Relaxed structures from a DFT study of the aqueous oxidation of the Si-Si bond of Si(OH)F-Si on an edge of a ten-atom cage cut from silicon and capped with H, as on a (100) face (a cluster model of silicon) by peracetic acid; 3 further explicit waters, multistep oxidation

They can include metastable forms and fragments. Learned potentials proposed many of the starting structures.

The reactants' complex (2 C, 1 F, 25 H, 7 O and 10 Si atoms, singlet), relaxed in B3LYP-D4 in a continuum of water:
45
pbc="F F F"
O -1.268 0.687 1.832
Si -0.757 0.534 0.278
F -0.049 1.962 -0.113
Si -2.588 0.307 -1.176
Si -3.597 -1.77 -0.756
Si -2.033 -3.491 -1.077
Si -1.224 -3.409 -3.28
Si -0.192 -1.339 -3.685
Si -1.769 0.373 -3.375
Si 1.609 -1.066 -2.203
Si 0.843 -1.171 0.011
Si -0.234 -3.219 0.405
O 1.647 3.456 2.825
O 1.838 3.785 1.446
C 2.515 2.834 0.769
C 2.761 3.265 -0.644
O 2.893 1.794 1.267
O 2.477 0.526 3.719
O -0.963 3.23 2.886
O -0.002 -0.554 3.727
H -0.779 0.188 2.567
H -3.553 1.42 -0.939
H -4.749 -1.962 -1.681
H -4.115 -1.806 0.639
H -2.686 -4.808 -0.829
H -0.245 -4.511 -3.495
H -2.35 -3.603 -4.236
H 0.312 -1.298 -5.088
H -1.143 1.698 -3.636
H -2.89 0.195 -4.339
H 2.268 0.249 -2.439
H 2.617 -2.136 -2.443
H 1.967 -0.996 0.97
H 0.736 -4.335 0.222
H -0.717 -3.257 1.814
H 0.637 3.37 2.87
H 2.1 4.088 -0.943
H 2.622 2.398 -1.304
H 3.809 3.596 -0.72
H 3.169 -0.151 3.667
H 2.585 1.06 2.9
H -1.328 3.25 3.784
H -1.172 2.333 2.537
H 0.932 -0.212 3.724
H 0.067 -1.503 3.539

The products' complex (2 C, 1 F, 25 H, 7 O and 10 Si atoms, singlet), relaxed in B3LYP-D4 in a continuum of water:
45
pbc="F F F"
O 0.553 1.62 -1.902
Si 0.726 0.035 -1.579
F 1.057 -0.615 -3.027
Si 2.441 -0.476 -0.081
Si 3.137 -2.687 -0.444
Si 1.468 -4.209 0.187
Si 1.019 -3.911 2.472
Si 0.165 -1.755 2.844
Si 1.731 -0.155 2.134
Si -1.899 -1.587 1.738
Si -1.599 -1.897 -0.569
Si -0.504 -3.921 -1.058
O -0.714 -0.584 -1.122
O -1.414 2.781 1.263
C -0.251 3.372 1.119
C 0.22 4.108 2.338
O 0.396 3.347 0.067
O -2.767 3.443 -2.822
O -0.528 2.7 -4.201
O -2.528 1.687 -0.768
H 0.414 2.274 -1.156
H 3.562 0.459 -0.385
H 3.493 -2.861 -1.879
H 4.354 -2.945 0.373
H 1.974 -5.593 -0.049
H 0.03 -4.925 2.932
H 2.275 -4.102 3.25
H -0.054 -1.556 4.306
H 1.186 1.217 2.3
H 2.934 -0.277 3.005
H -2.803 -2.652 2.253
H -2.532 -0.264 1.988
H -2.899 -1.848 -1.288
H -1.453 -5.013 -0.705
H -0.216 -3.999 -2.517
H -2.628 2.312 -1.534
H 1.287 4.348 2.255
H 0.023 3.516 3.243
H -0.357 5.045 2.42
H -1.992 3.228 -3.401
H -3.549 3.276 -3.37
H 0.034 3.426 -4.513
H -0.054 2.322 -3.426
H -1.778 2.353 0.401
H -1.962 0.963 -1.089

An intermediate (2 C, 1 F, 25 H, 7 O and 10 Si atoms, singlet), relaxed in B3LYP-D4 in a continuum of water:
45
pbc="F F F"
O 1.185 1.514 -2.34
Si 0.97 0.223 -1.253
F 1.833 -0.842 -2.335
Si 2.493 -0.151 0.508
Si 3.319 -2.331 0.237
Si 1.535 -3.863 0.213
Si 0.427 -3.74 2.28
Si -0.416 -1.57 2.595
Si 1.431 -0.118 2.599
Si -1.974 -1.154 0.885
Si -0.897 -1.238 -1.196
Si -0.05 -3.41 -1.462
O -0.134 1.345 -0.221
O 0.592 2.522 0.239
C -0.022 3.144 1.264
C 0.814 4.29 1.754
O -1.093 2.798 1.718
O -2.208 2.448 -1.341
O -4.279 0.928 -1.575
O -0.913 2.784 -3.489
H 1.801 1.289 -3.054
H 3.638 0.809 0.516
H 4.119 -2.462 -1.013
H 4.216 -2.71 1.368
H 2.066 -5.247 0.028
H -0.685 -4.733 2.317
H 1.368 -4.083 3.384
H -1.102 -1.505 3.921
H 1.023 1.252 3.007
H 2.372 -0.61 3.648
H -3.014 -2.222 0.973
H -2.667 0.142 1.105
H -1.881 -0.951 -2.285
H -1.145 -4.417 -1.33
H 0.549 -3.593 -2.813
H -1.467 1.972 -0.835
H 1.271 3.985 2.71
H 0.159 5.152 1.945
H 1.607 4.558 1.046
H -1.798 2.61 -2.279
H -3.011 1.821 -1.426
H -4.669 0.741 -0.705
H -4.034 0.057 -1.929
H -0.105 2.316 -3.144
H -1.223 2.251 -4.237

A reactant or product on its own (1 F, 15 H, 2 O and 10 Si atoms, singlet), relaxed in B3LYP-D4 in a continuum of water:
28
pbc="F F F"
O 1.746 2.516 2.619
Si 0.501 2.186 1.607
F -0.459 3.498 1.575
O 1.156 2.057 0.138
Si 1.4 1.468 -1.397
Si -0.675 1.253 -2.481
Si -2.019 -0.376 -1.45
Si -0.862 -2.419 -1.397
Si 1.117 -2.18 -0.157
Si 2.493 -0.604 -1.225
Si 0.583 -1.582 2.052
Si -0.781 0.326 2.18
Si -2.634 0.192 0.744
H 1.581 2.604 3.57
H 2.254 2.458 -2.106
H -0.42 0.833 -3.887
H -1.377 2.566 -2.502
H -3.269 -0.534 -2.249
H -0.535 -2.851 -2.784
H -1.724 -3.464 -0.777
H 1.834 -3.488 -0.111
H 3.774 -0.444 -0.483
H 2.801 -1.094 -2.598
H -0.15 -2.72 2.674
H 1.824 -1.349 2.84
H -1.242 0.516 3.585
H -3.553 -0.861 1.258
H -3.363 1.49 0.764
